Relaxed structures from a DFT study of P on O's site in ZnO (P63mc)

They can include metastable forms, forms that only their symmetry keeps from distorting, and reference structures, such as a clean host or a free molecule. Many lattices were held, and may come from another functional. Learned potentials proposed many of the starting structures, and made any amorphous part.

A supercell with the defect (69 O, 1 P and 70 Zn atoms, charge -1), relaxed in r2SCAN:
140
Lattice="0 11.2078 -5.2115 8.0885 -8.4059 -5.2115 -8.0885 -8.4059 -5.2115" pbc="T T T"
O -0.002 -9.384 -13.635
O -0.075 -3.694 -13.551
Zn 1.618 -4.676 -13.179
Zn -0.032 -7.515 -12.996
Zn -1.662 -4.69 -13.008
Zn -3.249 -1.869 -13.03
Zn -0.014 -1.825 -13.005
Zn 3.251 -1.824 -13.005
O -3.223 -7.479 -11.11
O 1.617 -4.676 -11.135
O -3.214 -1.919 -11.058
O -4.808 0.8 -11.051
O 1.618 0.934 -11.056
O -0.081 -12.977 -11.037
O 1.618 -10.293 -11.028
O -1.646 -10.232 -11.045
O -0.011 -7.494 -11.022
O 3.246 -7.495 -11.023
O -1.631 -4.701 -11.036
O -0.005 -1.854 -11.03
O 3.239 -1.855 -11.03
O -1.635 0.944 -11.046
O 4.87 0.943 -11.045
Zn 1.617 -6.526 -10.48
Zn 0.009 -3.754 -10.489
Zn 3.225 -3.754 -10.49
Zn -0.008 1.872 -10.455
Zn 3.244 1.872 -10.456
Zn 1.617 -12.193 -10.428
Zn -1.688 -12.083 -10.405
Zn 0.001 -9.362 -10.415
Zn -1.628 -6.562 -10.41
Zn -3.236 -3.771 -10.407
Zn -4.832 -1.031 -10.398
Zn -1.636 -0.925 -10.445
Zn 1.618 -0.931 -10.431
Zn 4.872 -0.927 -10.445
Zn -3.285 1.888 -10.443
Zn 6.522 1.887 -10.443
Zn -0.183 -14.841 -10.332
Zn -6.474 1.638 -10.335
O -4.802 -6.505 -8.591
O 1.618 -6.538 -8.486
O 0.001 -3.751 -8.497
O 3.236 -3.751 -8.498
O -1.629 -0.944 -8.47
O 1.618 -0.941 -8.455
O 4.865 -0.944 -8.471
O -3.248 1.862 -8.459
O -0.004 1.874 -8.473
O 3.239 1.874 -8.473
O 6.482 1.862 -8.458
O -1.601 4.677 -8.457
O 1.618 4.687 -8.478
O 4.836 4.676 -8.457
O -1.644 -12.113 -8.429
O 1.618 -12.142 -8.441
O 3.243 -9.35 -8.436
O -3.269 -9.324 -8.445
O -0.008 -9.349 -8.436
O -1.623 -6.547 -8.442
O 4.859 -6.55 -8.442
O -6.471 -3.769 -8.429
O 6.471 -3.751 -8.438
O -3.235 -3.749 -8.438
O -4.852 -0.977 -8.425
O -6.472 1.772 -8.342
O -4.781 4.712 -8.344
Zn 1.619 -4.673 -7.858
Zn -0.012 -1.888 -7.876
Zn 3.248 -1.888 -7.878
Zn -1.627 0.924 -7.869
Zn 1.617 0.935 -7.874
Zn 4.86 0.924 -7.87
Zn -4.893 -10.261 -7.803
Zn 1.617 -10.276 -7.825
Zn -1.651 -10.242 -7.809
Zn 4.886 -10.242 -7.805
Zn 0.005 -7.469 -7.845
Zn 3.23 -7.472 -7.846
Zn -3.274 -7.449 -7.805
Zn -4.85 -4.712 -7.795
Zn -1.607 -4.676 -7.833
Zn 4.844 -4.68 -7.836
Zn -6.47 -1.905 -7.79
Zn -3.224 -1.891 -7.806
Zn 6.457 -1.893 -7.806
Zn -4.824 0.891 -7.786
Zn -3.196 3.716 -7.799
Zn 0.014 3.745 -7.849
Zn 3.222 3.745 -7.849
Zn -1.601 6.54 -7.814
Zn 1.617 6.542 -7.807
O 0.037 -7.476 -5.869
O 3.198 -7.476 -5.869
O -1.584 -4.651 -5.852
O 1.617 -4.654 -5.878
O 4.82 -4.651 -5.853
O -0.019 -1.874 -5.904
O 3.254 -1.874 -5.904
O -1.63 0.927 -5.897
O 1.617 0.937 -5.897
O 0.004 3.754 -5.883
O 3.232 3.755 -5.884
P -6.473 -7.486 -5.847
O -3.118 -7.459 -5.841
O 6.353 -7.46 -5.839
O -4.772 -4.569 -5.828
O -3.207 -1.826 -5.834
O -3.224 3.704 -5.826
O -1.639 6.485 -5.846
O 1.618 6.493 -5.833
O -0.047 9.204 -5.84
Zn 1.617 -0.954 -5.337
Zn -0.018 1.878 -5.321
Zn 3.254 1.878 -5.325
Zn -1.541 -6.513 -5.219
Zn 1.617 -6.513 -5.237
Zn 4.776 -6.513 -5.22
Zn -3.164 -3.676 -5.194
Zn 0.022 -3.711 -5.216
Zn 3.214 -3.712 -5.216
Zn -4.853 -0.957 -5.204
Zn -1.584 -0.91 -5.207
Zn 4.82 -0.911 -5.206
Zn -3.225 1.843 -5.199
Zn -1.617 4.634 -5.195
Zn 1.618 4.632 -5.19
Zn -0.019 7.373 -5.186
Zn -4.672 -6.432 -5.127
O 1.619 -0.999 -3.388
O -0.046 1.898 -3.374
O -3.209 -3.707 -3.217
O 0.008 -3.735 -3.245
O 3.228 -3.737 -3.244
O -1.584 -0.918 -3.233
Zn 1.623 0.929 -2.849
Zn 0.04 -1.854 -2.594
Zn -1.577 0.958 -2.592
Zn -0.003 3.692 -2.58
